Relaxed point defects in Sr12O16CsTl6Na (P3m1)

Each is one defect in a periodic cell, named by the atoms that it adds and removes. Nearby atoms may have rearranged, and its site needn't be the most stable one. Unless it was free, the lattice is the bulk crystal's, which may come from another functional.

Cs in place of one Sr atom (Cs4Na3O48Sr35Tl18, charge -1), loosely relaxed in r2SCAN+rVV10:
108
Lattice="10.8481 6.2632 0 0 12.5263 0 0 0 15.5717" pbc="T T T"
Sr 3.633 12.54 0.001
Sr 7.216 12.536 0.017
Sr 5.419 15.638 0.007
O 3.482 2.162 1.368
O 1.814 5.239 1.443
O 9.069 5.236 1.448
O 3.618 8.317 1.446
O 10.836 8.334 1.439
O 5.44 11.343 1.355
O 7.363 14.67 1.355
O 5.41 5.222 1.458
O 7.237 8.338 1.472
O 0.013 8.352 1.473
O 1.802 11.498 1.459
O 9.017 11.497 1.466
Sr 0.008 4.168 2.914
Sr 7.233 4.189 2.935
Sr 3.604 10.429 2.934
Sr 3.624 4.173 2.999
Sr 1.796 7.31 2.979
Sr 5.449 7.322 3.002
Sr 9.033 7.32 2.978
Sr 0.002 10.411 3.002
Sr 7.243 10.419 3.018
Sr 1.813 13.565 3.003
Sr 9.061 13.57 3.02
Cs 5.386 13.594 3.192
O 1.768 3.155 4.354
O 0.041 6.169 4.366
O 7.27 6.234 4.353
O 3.61 6.297 4.384
O 10.816 6.251 4.385
O 1.852 9.377 4.354
O 9.142 9.406 4.367
O 5.356 9.453 4.383
O 8.958 15.688 4.383
O 5.516 3.483 4.608
O 3.362 12.271 4.608
O 7.486 12.379 4.638
Tl 0.016 2.116 5.833
Tl 1.786 5.193 5.834
Tl 8.99 5.229 5.836
Tl 3.583 8.391 5.836
Tl 5.474 5.346 5.938
Tl 1.728 11.377 5.938
Tl 5.347 11.373 5.942
Tl 9.18 11.402 5.926
Tl 7.286 14.736 5.938
Cs 3.605 2.094 6.506
Cs 0.002 8.308 6.48
Cs 7.268 8.375 6.479
Tl 1.805 1.045 9.67
Tl 3.616 4.178 9.669
Tl 1.812 7.308 9.66
Tl 5.421 7.31 9.66
Tl 9.045 7.305 9.659
Tl 7.22 10.45 9.671
Tl 5.425 13.572 9.683
Tl 9.027 13.576 9.673
Tl 10.844 16.705 9.658
Na 3.62 10.441 9.949
Na 10.841 10.442 9.911
Na 7.233 16.698 9.951
O -0.001 0.007 11.138
O 1.805 3.135 11.104
O 0.001 6.27 11.091
O 3.609 6.261 11.137
O 7.243 6.267 11.095
O 1.811 9.388 11.096
O 5.426 9.402 11.12
O 9.032 9.391 11.092
O 3.623 12.533 11.106
O 7.222 12.533 11.147
O 5.422 15.651 11.109
O 9.036 15.656 11.12
Sr 7.229 8.347 12.543
Sr 0.001 8.354 12.541
Sr 3.61 2.09 12.555
Sr 1.795 5.219 12.565
Sr 5.433 5.215 12.566
Sr 9.036 5.217 12.57
Sr 3.618 8.355 12.566
Sr 10.844 8.364 12.562
Sr 1.819 11.482 12.568
Sr 5.416 11.477 12.588
Sr 9.042 11.482 12.564
Sr 7.236 14.624 12.587
O 1.801 1.041 14.017
O 3.62 4.181 14.014
O 7.229 4.188 14.037
O 1.803 7.312 14.037
O 5.427 7.282 14.021
O 9.037 7.313 14.037
O 0.025 10.446 14.018
O 3.605 10.432 14.036
O 7.244 10.432 14.019
O 10.821 10.453 14.031
O 5.418 13.576 14.042
O 9.052 13.564 14.021
Sr 1.788 3.148 15.533
Sr 5.432 9.365 15.543
Sr 9.071 15.669 15.542
Sr 0.009 0.007 15.557
Sr 3.609 6.246 15.558
Sr 7.241 6.256 15.555
Sr 1.819 9.396 15.559
Sr 9.017 9.398 15.557
Sr 10.837 12.544 15.555

Na in place of one O atom (Cs3Na4O47Sr36Tl18, charge +1, atomic moments summing to 0.7 μB), relaxed in r2SCAN+rVV10:
108
Lattice="10.8481 6.2632 0 0 12.5263 0 0 0 15.5717" pbc="T T T"
O 5.411 5.257 1.442
O 9.062 5.256 1.439
O 3.631 8.362 1.439
O 1.806 11.526 1.439
O 5.442 11.529 1.43
O 9.05 11.528 1.439
O 7.241 14.629 1.442
O 0.039 2.115 1.478
O 3.6 2.137 1.498
O 1.84 5.241 1.46
O 0.011 8.376 1.468
O 7.247 8.387 1.463
Sr 10.784 10.529 2.803
Sr 7.234 4.192 2.879
Sr 3.708 4.254 2.888
Sr 3.656 10.443 2.876
Sr 1.823 13.485 2.869
Sr 1.81 7.345 2.975
Sr 9.031 7.344 2.958
Sr 5.461 7.365 2.98
Sr 7.23 10.467 2.978
Sr 5.415 13.611 2.971
Sr 9.054 13.613 2.983
Sr 10.844 16.705 2.967
O 5.455 3.205 4.343
O 0.026 6.197 4.341
O 7.231 6.2 4.327
O 1.896 9.458 4.321
O 9.12 9.513 4.291
O 3.612 12.489 4.31
O 8.962 15.717 4.337
O 0.03 0.027 4.352
O 3.643 6.297 4.364
O 5.376 9.468 4.363
O 7.225 12.57 4.381
Na 10.717 8.449 5.429
Tl 1.746 5.131 5.747
Tl 8.912 5.156 5.722
Tl 1.951 11.414 5.701
Tl 5.432 5.198 5.823
Tl 3.636 8.377 5.836
Tl 9.121 11.432 5.813
Tl 5.424 11.461 5.825
Tl 7.214 14.656 5.828
Cs 0.007 8.374 6.473
Cs 7.271 8.355 6.47
Cs 3.651 14.565 6.543
Tl 0.045 0.339 7.667
Tl 1.813 7.316 9.644
Tl 3.655 4.228 9.66
Tl 5.399 7.362 9.664
Tl 0.016 10.375 9.708
Tl 7.222 10.487 9.659
Tl 5.485 13.622 9.683
Tl 9.061 13.585 9.653
Tl 8.934 7.382 9.817
Tl 1.947 13.646 9.836
Na 0.008 4.172 9.895
Na 7.25 4.223 9.944
Na 3.617 10.49 9.949
O 1.84 3.155 11.142
O 5.449 3.166 11.109
O 0.012 6.284 11.094
O 3.63 6.294 11.14
O 7.224 6.308 11.147
O 1.831 9.44 11.127
O 5.428 9.433 11.104
O 9.033 9.419 11.137
O 7.242 12.561 11.147
O 9.039 15.697 11.126
O 0.012 0.049 11.169
O 3.656 12.575 11.156
Sr 0.012 8.379 12.537
Sr 0.012 2.126 12.582
Sr 3.655 2.138 12.579
Sr 1.817 5.249 12.553
Sr 9.052 5.246 12.575
Sr 5.438 5.253 12.566
Sr 3.622 8.393 12.558
Sr 7.216 8.397 12.574
Sr 1.818 11.512 12.578
Sr 5.44 11.512 12.569
Sr 9.058 11.513 12.555
Sr 7.258 14.652 12.563
O 3.634 4.211 14.049
O 1.814 7.342 14.032
O 5.432 7.341 14.044
O 9.045 7.344 14.05
O 0.013 10.469 14.046
O 7.248 10.472 14.048
O 5.442 13.608 14.05
O 9.062 13.601 14.033
O 1.824 1.08 14.052
O 0.011 4.214 14.057
O 7.238 4.206 14.059
O 3.629 10.475 14.056
Sr 1.828 3.164 15.531
Sr 5.44 3.153 15.529
Sr 0.015 6.32 15.517
Sr 3.624 6.311 15.529
Sr 7.242 6.303 15.54
Sr 10.843 6.293 15.533
Sr 1.814 9.422 15.536
Sr 5.44 9.424 15.539
Sr 9.035 9.419 15.524
Sr 3.641 12.562 15.521
Sr 9.06 15.682 15.536
Sr 7.248 12.561 15.551

Na in place of one O atom (Cs3Na4O47Sr36Tl18, charge +3), relaxed in r2SCAN+rVV10:
108
Lattice="10.8481 6.2632 0 0 12.5263 0 0 0 15.5717" pbc="T T T"
O 5.412 5.254 1.443
O 9.065 5.258 1.445
O 3.639 8.359 1.443
O 1.808 11.522 1.436
O 5.458 11.526 1.446
O 0.045 2.12 1.495
O 3.604 2.134 1.509
O 1.842 5.223 1.487
O 0.008 8.374 1.475
O 7.242 8.383 1.484
O 9.059 11.517 1.468
O 7.252 14.617 1.459
Sr 3.746 4.257 2.83
Sr 10.769 10.525 2.793
Sr 1.823 13.456 2.83
Sr 7.238 4.18 2.868
Sr 9.033 7.332 2.934
Sr 1.818 7.365 2.931
Sr 3.666 10.446 2.86
Sr 5.456 7.356 2.978
Sr 7.234 10.451 2.99
Sr 5.425 13.6 2.972
Sr 9.062 13.613 2.985
Sr 10.842 16.706 2.964
O 5.43 3.201 4.35
O 7.236 6.187 4.334
O 1.905 9.466 4.318
O 9.17 9.497 4.345
O 3.597 12.496 4.317
O 8.957 15.714 4.347
O 0.054 0.039 4.372
O 0.127 6.169 4.396
O 3.58 6.253 4.383
O 5.356 9.449 4.388
O 7.263 12.546 4.411
Na 10.517 8.233 5.559
Tl 8.864 5.134 5.707
Tl 1.981 11.413 5.676
Tl 5.451 5.164 5.836
Tl 1.853 5.313 5.753
Tl 3.626 8.443 5.83
Tl 9.132 11.419 5.829
Tl 5.438 11.472 5.841
Tl 7.204 14.637 5.839
Cs 7.205 8.337 6.485
Cs 3.643 14.551 6.534
Cs 10.823 14.7 6.485
Tl 0.052 12.549 7.746
Tl 1.795 7.282 9.646
Tl 9.059 13.566 9.641
Tl 3.672 4.236 9.659
Tl 5.389 7.375 9.658
Tl 7.199 10.5 9.655
Tl 5.481 13.639 9.664
Tl 1.957 1.162 9.833
Tl 8.915 7.428 9.808
Tl 0.008 10.455 9.829
Na 7.266 4.253 9.91
Na 3.614 10.505 9.906
Na 0.002 4.19 9.964
O 1.84 3.161 11.136
O 5.46 3.188 11.082
O 0.014 6.286 11.088
O 3.609 6.31 11.122
O 7.239 6.328 11.13
O 5.412 9.446 11.089
O 9.032 9.426 11.131
O 1.759 9.451 11.054
O 3.638 12.588 11.134
O 7.249 12.583 11.122
O 9.117 15.736 11.071
O 0.015 0.041 11.155
Sr 3.615 8.405 12.544
Sr 7.264 14.666 12.547
Sr 0.011 2.126 12.587
Sr 3.663 2.149 12.572
Sr 1.822 5.248 12.563
Sr 5.438 5.269 12.551
Sr 9.045 5.27 12.589
Sr 0.012 8.37 12.556
Sr 7.208 8.41 12.568
Sr 1.826 11.529 12.587
Sr 5.443 11.526 12.554
Sr 9.046 11.517 12.56
O 1.832 1.077 14.048
O 3.641 4.214 14.048
O 7.242 4.212 14.043
O 1.815 7.348 14.028
O 5.421 7.351 14.028
O 0.014 10.474 14.04
O 3.627 10.48 14.04
O 7.248 10.476 14.046
O 5.455 13.616 14.035
O 9.062 13.609 14.026
O 0.007 4.216 14.056
O 9.041 7.349 14.051
Sr 1.828 3.16 15.521
Sr 0.014 6.318 15.513
Sr 3.627 6.319 15.51
Sr 7.237 6.306 15.536
Sr 10.842 6.294 15.522
Sr 1.816 9.428 15.527
Sr 5.443 9.427 15.532
Sr 9.033 9.418 15.517
Sr 3.655 12.563 15.51
Sr 7.254 12.56 15.547
Sr 5.456 15.674 15.506
Sr 9.06 15.683 15.534

Na in place of one O atom (Cs3Na4O47Sr36Tl18, charge -1), relaxed in r2SCAN+rVV10:
108
Lattice="10.8481 6.2632 0 0 12.5263 0 0 0 15.5717" pbc="T T T"
O 3.636 2.161 1.445
O 1.846 5.258 1.428
O 5.432 5.255 1.437
O 3.642 8.37 1.409
O 7.281 8.374 1.446
O 1.825 11.528 1.426
O 5.445 11.52 1.393
O 9.069 11.542 1.407
O 7.251 14.645 1.428
O 0.062 2.121 1.461
O 9.072 5.255 1.474
O 0.013 8.394 1.477
Sr 10.804 10.546 2.806
Sr 3.692 4.275 2.922
Sr 3.663 10.43 2.874
Sr 1.883 13.515 2.861
Sr 7.231 4.196 2.957
Sr 1.804 7.347 3.004
Sr 5.504 7.368 2.984
Sr 7.258 10.454 2.956
Sr 5.422 13.612 2.95
Sr 9.047 13.625 3.004
Sr 9.076 7.31 3.071
Sr 10.819 16.744 3.076
O 0.196 0.122 4.334
O 5.425 3.167 4.345
O 3.683 6.385 4.275
O 1.899 9.473 4.329
O 5.412 9.469 4.33
O 9.134 9.508 4.268
O 3.655 12.468 4.289
O 7.198 12.525 4.284
O 10.834 12.48 4.33
O 7.223 6.201 4.394
O 8.939 15.695 4.407
Na 0.07 2.398 5.349
Tl 1.981 11.441 5.712
Tl 3.629 8.331 5.837
Tl 5.435 11.436 5.794
Tl 9.154 11.436 5.829
Tl 1.719 5.055 5.891
Tl 5.224 5.158 5.876
Tl 7.16 14.505 5.862
Tl 8.38 4.863 6.132
Cs 7.326 8.361 6.441
Cs 0.003 8.387 6.478
Cs 3.628 14.547 6.565
Tl 10.668 6.625 7.27
Tl 3.619 4.197 9.617
Tl 1.818 7.3 9.565
Tl 9.081 13.571 9.641
Tl 1.859 1.074 9.712
Tl 5.428 7.33 9.651
Tl 0.038 10.398 9.669
Tl 7.265 10.481 9.651
Tl 5.482 13.616 9.674
Na 0.029 4.173 9.817
Tl 8.995 7.361 9.759
Na 7.273 4.202 9.909
Na 3.637 10.489 9.943
O 0.008 0.049 11.144
O 1.83 3.147 11.107
O 0.027 6.282 11.09
O 3.647 6.275 11.11
O 7.236 6.294 11.14
O 5.451 9.415 11.093
O 9.054 9.417 11.135
O 5.48 15.677 11.123
O 9.062 15.697 11.118
O 1.847 9.489 11.155
O 7.279 12.549 11.151
O 3.698 12.554 11.151
Sr 3.658 2.125 12.53
Sr 1.829 5.249 12.527
Sr 5.453 5.241 12.549
Sr 0.035 8.388 12.516
Sr 3.63 8.388 12.532
Sr 9.084 11.512 12.547
Sr 0.03 2.124 12.561
Sr 9.066 5.243 12.566
Sr 7.239 8.382 12.558
Sr 1.836 11.53 12.563
Sr 5.465 11.5 12.555
Sr 7.279 14.648 12.555
O 1.834 1.086 14.046
O 0.026 4.212 14.041
O 3.644 4.21 14.024
O 1.833 7.346 14.019
O 5.45 7.337 14.033
O 9.064 7.339 14.045
O 0.023 10.477 14.045
O 3.642 10.47 14.043
O 7.276 10.462 14.042
O 5.455 13.604 14.031
O 9.079 13.609 14.034
O 7.265 4.21 14.051
Sr 1.844 3.176 15.515
Sr 5.457 3.162 15.522
Sr 0.031 6.329 15.51
Sr 3.642 6.314 15.529
Sr 5.456 9.419 15.527
Sr 9.061 9.407 15.544
Sr 3.657 12.561 15.505
Sr 7.262 12.562 15.544
Sr 0.008 0.028 15.558
Sr 7.263 6.297 15.564
Sr 1.815 9.433 15.552
Sr 9.077 15.693 15.562

Na in place of one O atom (Cs3Na4O47Sr36Tl18, charge -3), relaxed in r2SCAN+rVV10:
108
Lattice="10.8481 6.2632 0 0 12.5263 0 0 0 15.5717" pbc="T T T"
Sr 1.812 9.447 0
Sr 10.844 6.298 0.059
O 1.827 5.246 1.419
O 5.424 5.253 1.419
O 0.009 8.404 1.435
O 3.627 8.385 1.404
O 7.246 8.379 1.416
O 5.426 11.519 1.394
O 9.074 11.525 1.391
O 7.24 14.658 1.409
O 3.624 2.141 1.459
O 0.042 2.152 1.462
O 9.031 5.245 1.459
O 1.839 11.533 1.461
Sr 3.697 4.265 2.915
Sr 7.229 10.453 2.946
Sr 10.788 10.525 2.878
Sr 7.241 4.221 2.982
Sr 1.784 7.362 2.999
Sr 5.457 7.36 2.998
Sr 3.633 10.433 2.971
Sr 1.874 13.511 3.021
Sr 5.423 13.598 2.987
Sr 9.054 13.656 2.964
Sr 9.009 7.376 3.132
Sr 10.836 16.722 3.161
O 0.028 0.088 4.061
O 3.61 6.339 4.176
O 7.268 12.546 4.151
O 5.433 3.163 4.334
O 5.418 9.435 4.337
O 9.069 9.593 4.324
O 10.816 12.525 4.304
O 7.133 6.192 4.434
O 1.914 9.418 4.416
O 3.723 12.436 4.397
O 8.908 15.7 4.44
Tl 1.815 5.115 5.793
Tl 5.542 11.388 5.842
Tl 8.935 11.697 5.782
Tl 5.272 5.127 5.925
Tl 3.679 8.185 5.926
Tl 7.179 14.618 5.874
Na 10.524 9.32 6.045
Tl 2.444 11.08 6.241
Tl 8.425 4.975 6.275
Tl 0.09 0.293 6.406
Cs 7.248 8.32 6.464
Cs 0.019 8.41 6.482
Cs 3.62 14.52 6.551
Tl 1.8 1.084 9.641
Tl 3.595 4.181 9.607
Tl 1.846 7.287 9.562
Tl 9.094 7.313 9.605
Tl 7.283 10.463 9.644
Tl 9.07 13.581 9.649
Tl 5.455 7.297 9.653
Tl 0.056 10.431 9.655
Tl 5.455 13.593 9.667
Na 0.029 4.2 9.835
Na 7.244 4.194 9.883
Na 3.622 10.483 9.897
O 0.022 0.046 11.134
O 1.82 3.161 11.132
O 0.019 6.3 11.113
O 3.634 6.265 11.119
O 5.448 9.407 11.103
O 9.054 9.419 11.126
O 5.464 15.649 11.144
O 9.067 15.689 11.127
O 7.199 6.272 11.15
O 1.825 9.496 11.171
O 7.275 12.542 11.159
O 3.68 12.551 11.15
Sr 3.635 2.114 12.532
Sr 1.819 5.246 12.538
Sr 5.435 5.229 12.549
Sr 9.053 5.252 12.55
Sr 0.03 8.395 12.528
Sr 3.623 8.388 12.526
Sr 7.243 8.366 12.527
Sr 0.018 2.123 12.557
Sr 1.831 11.54 12.569
Sr 5.451 11.497 12.551
Sr 9.075 11.504 12.55
Sr 7.269 14.644 12.554
O 0.019 4.208 14.037
O 3.626 4.207 14.038
O 7.25 4.206 14.04
O 1.828 7.347 14.025
O 5.433 7.335 14.028
O 9.06 7.337 14.043
O 3.632 10.473 14.039
O 7.262 10.462 14.035
O 5.445 13.598 14.039
O 9.068 13.602 14.036
O 1.816 1.084 14.06
O 0.015 10.491 14.053
Sr 1.827 3.159 15.548
Sr 5.446 3.158 15.532
Sr 0.025 6.32 15.525
Sr 3.625 6.316 15.538
Sr 5.436 9.424 15.533
Sr 9.051 9.407 15.543
Sr 3.633 12.563 15.548
Sr 7.255 6.298 15.564
Sr 7.252 12.561 15.552
Sr 9.065 15.712 15.559

Na in place of one O atom (Cs3Na4O47Sr36Tl18, charge +2, atomic moments summing to 0.3 μB), relaxed in r2SCAN+rVV10:
108
Lattice="10.8481 6.2632 0 0 12.5263 0 0 0 15.5717" pbc="T T T"
O 5.404 5.25 1.446
O 9.061 5.255 1.441
O 3.633 8.356 1.442
O 1.808 11.525 1.441
O 5.449 11.526 1.434
O 9.057 11.52 1.449
O 7.238 14.622 1.446
O 0.039 2.112 1.486
O 3.605 2.128 1.502
O 1.838 5.234 1.464
O 0.011 8.376 1.47
O 7.242 8.38 1.472
Sr 10.79 10.519 2.82
Sr 3.705 4.241 2.884
Sr 7.227 4.181 2.87
Sr 3.664 10.435 2.868
Sr 1.824 13.479 2.868
Sr 1.808 7.341 2.967
Sr 9.03 7.333 2.952
Sr 5.455 7.352 2.981
Sr 7.237 10.454 2.981
Sr 5.42 13.595 2.976
Sr 9.058 13.608 2.981
Sr 10.845 16.702 2.966
O 5.452 3.191 4.347
O 0.033 6.198 4.35
O 7.235 6.181 4.336
O 1.904 9.455 4.322
O 9.132 9.489 4.323
O 3.603 12.471 4.322
O 8.956 15.715 4.337
O 3.618 6.265 4.378
O 5.378 9.453 4.369
O 0.034 12.544 4.374
O 7.249 12.548 4.401
Na 10.692 8.361 5.461
Tl 8.875 5.125 5.701
Tl 1.985 11.385 5.684
Tl 1.772 5.214 5.79
Tl 5.422 5.175 5.831
Tl 3.637 8.375 5.845
Tl 5.441 11.442 5.834
Tl 9.132 11.423 5.805
Tl 7.212 14.64 5.833
Cs 7.255 8.34 6.463
Cs 3.667 14.552 6.533
Cs 10.844 14.655 6.478
Tl 0.036 0.089 7.675
Tl 1.803 7.307 9.636
Tl 9.067 13.574 9.645
Tl 3.668 4.238 9.655
Tl 5.393 7.375 9.655
Tl 7.202 10.499 9.656
Tl 5.487 13.636 9.671
Tl 1.95 1.159 9.828
Tl 8.924 7.422 9.811
Tl 0.017 10.477 9.805
Na 7.267 4.251 9.92
Na 3.61 10.512 9.926
Na 0.004 4.206 9.953
O 1.834 3.167 11.132
O 5.465 3.186 11.09
O 0.011 6.289 11.092
O 3.619 6.307 11.124
O 7.238 6.325 11.134
O 5.411 9.446 11.092
O 9.035 9.431 11.13
O 1.763 9.479 11.074
O 3.64 12.59 11.14
O 7.252 12.578 11.132
O 9.113 15.738 11.072
O 0.012 0.049 11.16
Sr 3.612 8.405 12.547
Sr 0.013 2.131 12.59
Sr 3.659 2.151 12.572
Sr 1.82 5.255 12.563
Sr 5.438 5.268 12.559
Sr 9.046 5.269 12.592
Sr 0.014 8.377 12.551
Sr 7.211 8.41 12.571
Sr 1.823 11.534 12.596
Sr 5.441 11.526 12.561
Sr 9.05 11.519 12.566
Sr 7.264 14.666 12.553
O 1.829 1.084 14.05
O 3.635 4.214 14.044
O 7.242 4.212 14.044
O 9.042 7.349 14.049
O 1.816 7.351 14.026
O 5.421 7.352 14.027
O 0.011 10.475 14.043
O 3.627 10.479 14.042
O 7.246 10.476 14.044
O 5.449 13.617 14.032
O 9.061 13.612 14.024
O 0.009 4.216 14.055
Sr 1.826 3.162 15.532
Sr 5.445 3.153 15.519
Sr 0.014 6.318 15.524
Sr 3.625 6.313 15.527
Sr 7.234 6.305 15.543
Sr 10.843 6.295 15.538
Sr 1.814 9.426 15.539
Sr 5.44 9.425 15.536
Sr 9.035 9.419 15.529
Sr 3.647 12.563 15.523
Sr 7.251 12.562 15.55
Sr 9.059 15.683 15.539

Na in place of one O atom (Cs3Na4O47Sr36Tl18, charge -2, atomic moments summing to 0.3 μB), relaxed in r2SCAN+rVV10:
108
Lattice="10.8481 6.2632 0 0 12.5263 0 0 0 15.5717" pbc="T T T"
Sr 10.844 6.291 0.05
O 1.827 5.237 1.42
O 5.418 5.243 1.431
O 0.009 8.403 1.431
O 3.623 8.38 1.409
O 7.24 8.366 1.43
O 5.433 11.518 1.403
O 9.073 11.52 1.399
O 7.24 14.644 1.422
O 0.047 2.144 1.467
O 3.625 2.128 1.463
O 9.032 5.248 1.465
O 1.835 11.529 1.465
Sr 3.704 4.245 2.895
Sr 7.228 10.436 2.946
Sr 10.785 10.531 2.852
Sr 7.242 4.212 2.983
Sr 5.443 7.345 3.011
Sr 1.785 7.377 2.977
Sr 3.641 10.431 2.962
Sr 1.879 13.492 2.997
Sr 5.433 13.589 2.997
Sr 9.062 13.656 2.964
Sr 9.012 7.372 3.135
Sr 10.829 16.724 3.153
O 0.039 0.092 4.078
O 3.572 6.295 4.173
O 7.29 12.525 4.182
O 5.428 3.161 4.341
O 5.411 9.421 4.348
O 9.085 9.597 4.322
O 10.846 12.521 4.305
O 7.129 6.185 4.442
O 1.916 9.428 4.407
O 3.725 12.43 4.404
O 8.907 15.695 4.445
Tl 1.862 5.314 5.795
Tl 8.947 11.68 5.77
Tl 5.295 5.14 5.926
Tl 3.677 8.251 5.94
Tl 5.553 11.381 5.851
Tl 7.186 14.622 5.885
Na 10.612 9.338 5.969
Tl 2.44 11.112 6.202
Tl 8.424 4.976 6.271
Tl 0.081 0.299 6.414
Cs 7.274 8.323 6.463
Cs 0.009 8.459 6.476
Cs 3.652 14.523 6.547
Tl 1.804 1.059 9.65
Tl 3.621 4.196 9.641
Tl 1.834 7.331 9.623
Tl 9.073 7.312 9.632
Tl 0.026 10.449 9.649
Tl 7.261 10.453 9.649
Tl 9.058 13.601 9.649
Tl 5.445 7.305 9.65
Tl 5.451 13.585 9.669
Na 0.016 4.189 9.891
Na 7.239 4.199 9.869
Na 3.629 10.474 9.889
O 0.016 0.03 11.139
O 5.434 3.143 11.118
O 1.821 3.158 11.12
O 0.017 6.296 11.104
O 3.63 6.28 11.134
O 7.214 6.278 11.132
O 1.829 9.446 11.131
O 5.447 9.41 11.103
O 9.054 9.418 11.119
O 3.663 12.547 11.137
O 7.259 12.551 11.142
O 9.056 15.686 11.12
Sr 3.627 2.111 12.534
Sr 1.818 5.242 12.545
Sr 0.022 8.39 12.531
Sr 3.627 8.387 12.542
Sr 7.246 8.366 12.532
Sr 7.253 14.646 12.55
Sr 0.017 2.114 12.561
Sr 5.44 5.237 12.555
Sr 9.046 5.25 12.556
Sr 1.826 11.517 12.567
Sr 5.446 11.501 12.551
Sr 9.063 11.506 12.551
O 0.013 4.204 14.034
O 3.628 4.202 14.035
O 7.246 4.199 14.036
O 1.822 7.341 14.028
O 5.434 7.334 14.029
O 9.058 7.333 14.047
O 0.009 10.481 14.045
O 3.635 10.471 14.033
O 7.258 10.459 14.033
O 5.44 13.598 14.036
O 9.062 13.605 14.027
O 1.816 1.071 14.05
Sr 1.825 3.152 15.545
Sr 5.449 3.154 15.533
Sr 0.018 6.315 15.521
Sr 3.627 6.31 15.537
Sr 5.435 9.417 15.541
Sr 9.048 9.403 15.544
Sr 3.634 12.553 15.545
Sr 7.254 12.556 15.549
Sr 7.248 6.291 15.568
Sr 1.812 9.45 15.56
Sr 9.059 15.707 15.566

Na in place of one Sr atom (Cs3Na4O48Sr35Tl18, charge -1), relaxed in r2SCAN+rVV10:
108
Lattice="10.8481 6.2632 0 0 12.5263 0 0 0 15.5717" pbc="T T T"
O 1.824 5.23 1.468
O 5.409 5.23 1.468
O 3.617 8.341 1.469
O 10.846 8.331 1.468
O 0 8.351 1.487
O 7.231 8.35 1.488
O 1.79 11.489 1.467
O 5.444 11.489 1.468
O 9.034 11.484 1.468
O 3.616 14.613 1.492
O 7.235 14.594 1.469
O 9.046 17.747 1.469
Sr 0.007 4.171 2.903
Sr 7.224 4.171 2.904
Sr 3.616 10.446 2.902
Sr 1.821 1.051 2.983
Sr 3.616 4.16 2.984
Sr 1.794 7.316 2.99
Sr 5.437 7.314 2.991
Sr 9.025 7.313 2.989
Sr 7.233 10.422 2.991
Sr 5.41 13.577 2.983
Sr 9.055 13.576 2.99
Sr 10.847 16.686 2.99
O 1.74 3.17 4.374
O 5.491 3.17 4.373
O -0.001 6.182 4.372
O 7.231 6.182 4.372
O 3.616 6.264 4.402
O 10.847 6.262 4.401
O 1.878 9.435 4.371
O 5.353 9.434 4.373
O 9.11 9.434 4.371
O 3.615 12.448 4.372
O 7.234 12.525 4.401
O 8.969 15.697 4.372
Tl 0.001 2.137 5.836
Tl 1.765 5.192 5.837
Tl 5.466 5.192 5.835
Tl 8.992 5.192 5.834
Tl 3.615 8.407 5.836
Tl 1.851 11.46 5.832
Tl 5.379 11.459 5.837
Tl 9.087 11.454 5.833
Tl 7.23 14.664 5.837
Cs 3.616 2.09 6.501
Cs 7.229 8.352 6.498
Cs 10.847 14.612 6.497
Tl 3.618 4.111 9.739
Tl 1.814 7.285 9.703
Tl 5.42 7.287 9.7
Tl 9.061 7.311 9.703
Tl 0.016 10.453 9.701
Tl 7.218 10.451 9.701
Tl 1.865 13.602 9.738
Tl 5.37 13.601 9.74
Tl 9.021 13.575 9.7
Na 0.005 4.173 9.959
Na 7.226 4.172 9.96
Na 3.615 10.446 9.96
O 1.802 3.136 11.109
O 0.006 6.26 11.125
O 7.228 6.26 11.125
O 1.809 9.4 11.125
O 5.425 9.4 11.123
O 9.047 9.39 11.125
O 3.618 12.517 11.11
O 5.432 15.66 11.111
O 9.036 15.654 11.123
O 3.618 6.269 11.169
O 10.844 6.259 11.169
O 7.239 12.522 11.17
Sr 0.061 2.085 12.582
Sr 1.841 5.168 12.583
Sr 5.395 5.169 12.583
Sr 0 8.351 12.558
Sr 3.617 8.358 12.583
Sr 7.233 8.351 12.558
Sr 1.837 11.533 12.582
Sr 5.397 11.533 12.582
Sr 9.048 11.476 12.583
Na 3.618 14.612 12.557
Sr 7.176 14.612 12.583
Sr 9.035 17.739 12.584
O 0.002 4.173 14.067
O 3.617 4.226 14.1
O 7.231 4.174 14.067
O 1.803 7.315 14.056
O 5.43 7.315 14.057
O 9.031 7.306 14.056
O 3.616 10.44 14.066
O 7.238 10.43 14.057
O 1.763 13.542 14.102
O 5.47 13.543 14.099
O 9.051 13.568 14.056
O 10.845 16.691 14.058
Sr 1.841 3.112 15.51
Sr 0.01 6.264 15.55
Sr 7.224 6.264 15.549
Sr 1.805 9.4 15.549
Sr 5.428 9.402 15.548
Sr 9.044 9.384 15.548
Sr 3.618 12.562 15.51
Sr 5.393 15.638 15.51
Sr 9.036 15.647 15.547
Sr 3.616 6.269 15.564
Sr 10.842 6.259 15.566
Sr 7.238 12.523 15.565
